Relaxed surfaces of CuSK (Pnma)

Miller indices refer to the conventional cell with roughly a = 10.7 Å, b = 5.3 Å, c = 6.2 Å. A slab's termination, or an adsorbate's site, needn't be the most stable one. Unless it was free, the lattice is the bulk crystal's, which may come from another functional.

A (100) slab (4 Cu, 4 K and 4 S atoms), relaxed in r2SCAN:
12
Lattice="5.242 0 0 0 6.2513 0 0 0 24.2526" pbc="T T F"
K 1.311 6.09 7.903
S 3.932 4.522 8.444
Cu 2.623 3.14 9.424
Cu 5.24 3.14 9.424
S 1.311 1.744 10.389
K 3.932 0.118 11.093
K 1.311 3.244 13.16
S 3.932 4.87 13.864
Cu 0.002 0.014 14.829
Cu 2.619 0.014 14.829
S 1.311 1.396 15.809
K 3.932 2.965 16.35

A (101) slab (8 Cu, 8 K and 8 S atoms), relaxed in r2SCAN:
24
Lattice="5.242 0 0 0 12.4508 0 0 0 24.9114" pbc="T T F"
K 3.932 0.373 8.017
S 3.932 3.374 8.088
K 3.932 6.448 8.207
S 1.311 7.953 9.024
Cu 0.003 9.489 9.728
Cu 2.618 9.489 9.728
Cu 0.002 3.185 9.765
Cu 2.619 3.185 9.765
S 3.932 11.02 10.461
S 1.311 3.009 11.459
K 1.311 6.19 11.734
K 1.311 12.346 11.654
K 3.932 3.226 13.178
K 3.932 9.521 13.258
S 3.932 6.407 13.452
S 1.311 10.846 14.45
Cu 2.623 6.231 15.147
Cu 5.24 6.231 15.147
Cu 2.624 12.377 15.183
Cu 5.239 12.377 15.183
S 3.932 1.463 15.887
K 1.311 2.968 16.705
S 1.311 6.042 16.824
K 1.311 9.043 16.894

A (301) slab (16 Cu, 16 K and 16 S atoms), relaxed in r2SCAN:
48
Lattice="5.242 0 0 0 21.6252 0 0 0 27.9509" pbc="T T F"
S 3.932 0.501 8.209
S 3.932 12.609 9.092
K 3.932 19.247 9.107
K 3.932 7.752 9.248
K 1.311 14.12 9.206
K 1.311 3.472 9.384
Cu 0.004 10.947 9.389
Cu 2.617 10.947 9.389
S 1.311 9.273 9.656
Cu 2.623 0.594 9.88
Cu 5.24 0.594 9.88
S 3.932 4.92 10.568
S 1.311 0.993 11.534
S 3.932 18.119 11.981
Cu 2.622 16.422 12.105
Cu 5.241 16.422 12.105
Cu 2.623 5.55 12.151
Cu 5.24 5.55 12.151
K 3.932 12.911 12.245
S 1.311 14.737 12.263
K 3.932 2.278 12.56
K 1.311 19.828 12.731
K 1.311 9.191 12.757
S 1.311 6.083 13.761
S 3.932 10.3 14.19
K 3.932 7.192 15.194
K 3.932 18.18 15.219
K 1.311 14.105 15.391
S 3.932 1.646 15.688
K 1.311 3.472 15.706
Cu 0.002 10.833 15.8
Cu 2.619 10.833 15.8
Cu 0.001 21.586 15.846
Cu 2.62 21.586 15.846
S 1.311 19.889 15.97
S 3.932 15.39 16.417
S 1.311 11.463 17.383
Cu 0.002 15.789 18.071
Cu 2.619 15.789 18.071
S 3.932 7.11 18.295
Cu 2.625 5.436 18.562
Cu 5.238 5.436 18.562
K 3.932 12.911 18.567
K 3.932 2.263 18.745
K 1.311 8.631 18.703
K 1.311 18.762 18.844
S 1.311 3.774 18.859
S 1.311 15.882 19.742
